Relaxed surfaces of SnPb3Te4 (Pm-3m)

Miller indices refer to the conventional cell with roughly a = 6.5 Å. A slab's termination, or an adsorbate's site, needn't be the most stable one. Unless it was free, the lattice is the bulk crystal's, which may come from another functional.

A (110) slab with O added as an adsorbate (1 O, 6 Pb, 2 Sn and 8 Te atoms), relaxed in r2SCAN+rVV10 with the first 10 atoms held:
17
Lattice="6.4542 0 0 0 9.1276 0 0 0 23.5476" pbc="T T F"
Te 0 6.777 5.97
Pb 3.227 6.857 6.263
Te 3.227 0.068 8.188
Te 3.227 4.565 8.2
Sn 0 4.824 8.168
Pb 0 8.899 8.19
Pb 3.227 6.86 10.328
Te 0 6.784 10.396
Te 0 2.22 10.651
Pb 3.227 2.297 10.72
Te 3.211 4.794 12.835
Te 3.384 0.03 12.995
Sn 6.087 0.714 13.019
Pb 0.258 6.016 13.362
O 0.621 8.191 13.361
Pb 3.128 2.499 14.816
Te 0.03 2.443 15.122

A (110) slab with O added as an adsorbate (1 O, 6 Pb, 2 Sn and 8 Te atoms), relaxed in r2SCAN+rVV10 with the first 10 atoms held:
17
Lattice="6.4542 0 0 0 9.1276 0 0 0 23.5476" pbc="T T F"
Te 0 6.777 5.97
Pb 3.227 6.857 6.263
Te 3.227 0.068 8.188
Te 3.227 4.565 8.2
Sn 0 4.824 8.168
Pb 0 8.899 8.19
Pb 3.227 6.86 10.328
Te 0 6.784 10.396
Te 0 2.22 10.651
Pb 3.227 2.297 10.72
Pb 0.043 4.467 12.793
Te 3.283 4.621 12.858
Sn 5.924 0.502 12.988
Te 3.032 8.984 12.998
O 1.04 8.456 13.058
Pb 3.137 2.311 14.858
Te 0.106 2.345 15.119

A (110) slab with O added as an adsorbate (1 O, 6 Pb, 2 Sn and 8 Te atoms), relaxed in r2SCAN+rVV10 with the first 10 atoms held:
17
Lattice="6.4542 0 0 0 9.1276 0 0 0 23.5476" pbc="T T F"
Te 0 6.777 5.97
Pb 3.227 6.857 6.263
Te 3.227 0.068 8.188
Te 3.227 4.565 8.2
Sn 0 4.824 8.168
Pb 0 8.899 8.19
Pb 3.227 6.86 10.328
Te 0 6.784 10.396
Te 0 2.22 10.651
Pb 3.227 2.297 10.72
Pb 6.222 4.401 12.807
Te 3.014 4.63 12.839
Te 3.556 9.073 12.814
Sn 0.184 0.467 13.14
O 2.212 1.022 13.861
Te 5.878 2.387 15.195
Pb 2.758 2.753 15.198

A (110) slab with O added as an adsorbate (1 O, 6 Pb, 2 Sn and 8 Te atoms), relaxed in r2SCAN+rVV10 with the first 10 atoms held:
17
Lattice="6.4542 0 0 0 9.1276 0 0 0 23.5476" pbc="T T F"
Te 0 6.777 5.97
Pb 3.227 6.857 6.263
Te 3.227 0.068 8.188
Te 3.227 4.565 8.2
Sn 0 4.824 8.168
Pb 0 8.899 8.19
Pb 3.227 6.86 10.328
Te 0 6.784 10.396
Te 0 2.22 10.651
Pb 3.227 2.297 10.72
O 2.823 4.237 11.972
Pb 0.515 4.393 12.809
Te 3.45 0.05 12.915
Sn 0.16 0.292 12.917
Te 3.843 4.581 13.643
Te 0.414 2.282 15.097
Pb 3.493 2.009 15.2

A (110) slab with S added as an adsorbate (6 Pb, 1 S, 2 Sn and 8 Te atoms), relaxed in r2SCAN+rVV10 with the first 10 atoms held:
17
Lattice="6.4542 0 0 0 9.1276 0 0 0 23.5476" pbc="T T F"
Te 0 6.777 5.97
Pb 3.227 6.857 6.263
Te 3.227 0.068 8.188
Te 3.227 4.565 8.2
Sn 0 4.824 8.168
Pb 0 8.899 8.19
Pb 3.227 6.86 10.328
Te 0 6.784 10.396
Te 0 2.22 10.651
Pb 3.227 2.297 10.72
Te 3.258 4.692 12.822
Te 3.166 0.04 12.947
Sn 0.451 0.63 13.026
Pb 6.434 5.15 13.05
S 5.976 7.767 13.977
Pb 3.367 2.435 14.833
Te 0.045 2.457 15.105

A (110) slab with S added as an adsorbate (6 Pb, 1 S, 2 Sn and 8 Te atoms), relaxed in r2SCAN+rVV10 with the first 10 atoms held:
17
Lattice="6.4542 0 0 0 9.1276 0 0 0 23.5476" pbc="T T F"
Te 0 6.777 5.97
Pb 3.227 6.857 6.263
Te 3.227 0.068 8.188
Te 3.227 4.565 8.2
Sn 0 4.824 8.168
Pb 0 8.899 8.19
Pb 3.227 6.86 10.328
Te 0 6.784 10.396
Te 0 2.22 10.651
Pb 3.227 2.297 10.72
Sn 6.453 0.083 12.724
Pb 6.287 4.519 12.809
Te 3.061 4.62 12.846
Te 3.497 9.108 12.872
Pb 3.084 2.307 14.875
S 0.477 1.273 14.993
Te 6.158 3.467 15.73

A (110) slab with S added as an adsorbate (6 Pb, 1 S, 2 Sn and 8 Te atoms), relaxed in r2SCAN+rVV10 with the first 10 atoms held:
17
Lattice="6.4542 0 0 0 9.1276 0 0 0 23.5476" pbc="T T F"
Te 0 6.777 5.97
Pb 3.227 6.857 6.263
Te 3.227 0.068 8.188
Te 3.227 4.565 8.2
Sn 0 4.824 8.168
Pb 0 8.899 8.19
Pb 3.227 6.86 10.328
Te 0 6.784 10.396
Te 0 2.22 10.651
Pb 3.227 2.297 10.72
Sn 6.438 0.113 12.723
Pb 6.349 4.534 12.839
Te 3.449 9.088 12.841
Te 3.102 4.612 12.862
Pb 3.476 2.336 14.858
Te 0.403 1.543 15.331
S 5.995 3.799 15.492

A (110) slab with S added as an adsorbate (6 Pb, 1 S, 2 Sn and 8 Te atoms), relaxed in r2SCAN+rVV10 with the first 10 atoms held:
17
Lattice="6.4542 0 0 0 9.1276 0 0 0 23.5476" pbc="T T F"
Te 0 6.777 5.97
Pb 3.227 6.857 6.263
Te 3.227 0.068 8.188
Te 3.227 4.565 8.2
Sn 0 4.824 8.168
Pb 0 8.899 8.19
Pb 3.227 6.86 10.328
Te 0 6.784 10.396
Te 0 2.22 10.651
Pb 3.227 2.297 10.72
Sn 0.007 0.039 12.741
Pb 6.273 4.485 12.777
Te 3.033 4.668 12.827
Te 3.497 0.019 12.896
Pb 2.991 2.331 14.844
S 0.421 0.978 15.118
Te 6.011 3.184 15.618

A (110) slab with S added as an adsorbate (6 Pb, 1 S, 2 Sn and 8 Te atoms), relaxed in r2SCAN+rVV10 with the first 10 atoms held:
17
Lattice="6.4542 0 0 0 9.1276 0 0 0 23.5476" pbc="T T F"
Te 0 6.777 5.97
Pb 3.227 6.857 6.263
Te 3.227 0.068 8.188
Te 3.227 4.565 8.2
Sn 0 4.824 8.168
Pb 0 8.899 8.19
Pb 3.227 6.86 10.328
Te 0 6.784 10.396
Te 0 2.22 10.651
Pb 3.227 2.297 10.72
Te 3.295 0 12.806
Sn 6.369 0.173 12.805
Te 3.7 4.72 12.859
Pb 0.431 4.373 13.136
Pb 3.238 2.36 14.959
S 2.608 5.196 14.96
Te 0.095 2.106 15.089

A (110) slab (6 Pb, 2 Sn and 8 Te atoms), relaxed in r2SCAN+rVV10 with the first 10 atoms held:
16
Lattice="6.4542 0 0 0 9.1276 0 0 0 23.5476" pbc="T T F"
Te 0 6.777 5.97
Pb 3.227 6.857 6.263
Te 3.227 0.068 8.188
Te 3.227 4.565 8.2
Sn 0 4.824 8.168
Pb 0 8.899 8.19
Pb 3.227 6.86 10.328
Te 0 6.784 10.396
Te 0 2.22 10.651
Pb 3.227 2.297 10.72
Sn 6.438 0.243 12.877
Pb 6.451 4.359 12.864
Te 3.228 4.623 12.87
Te 3.247 9.106 12.861
Pb 3.224 2.283 14.818
Te 0.009 2.223 15.088
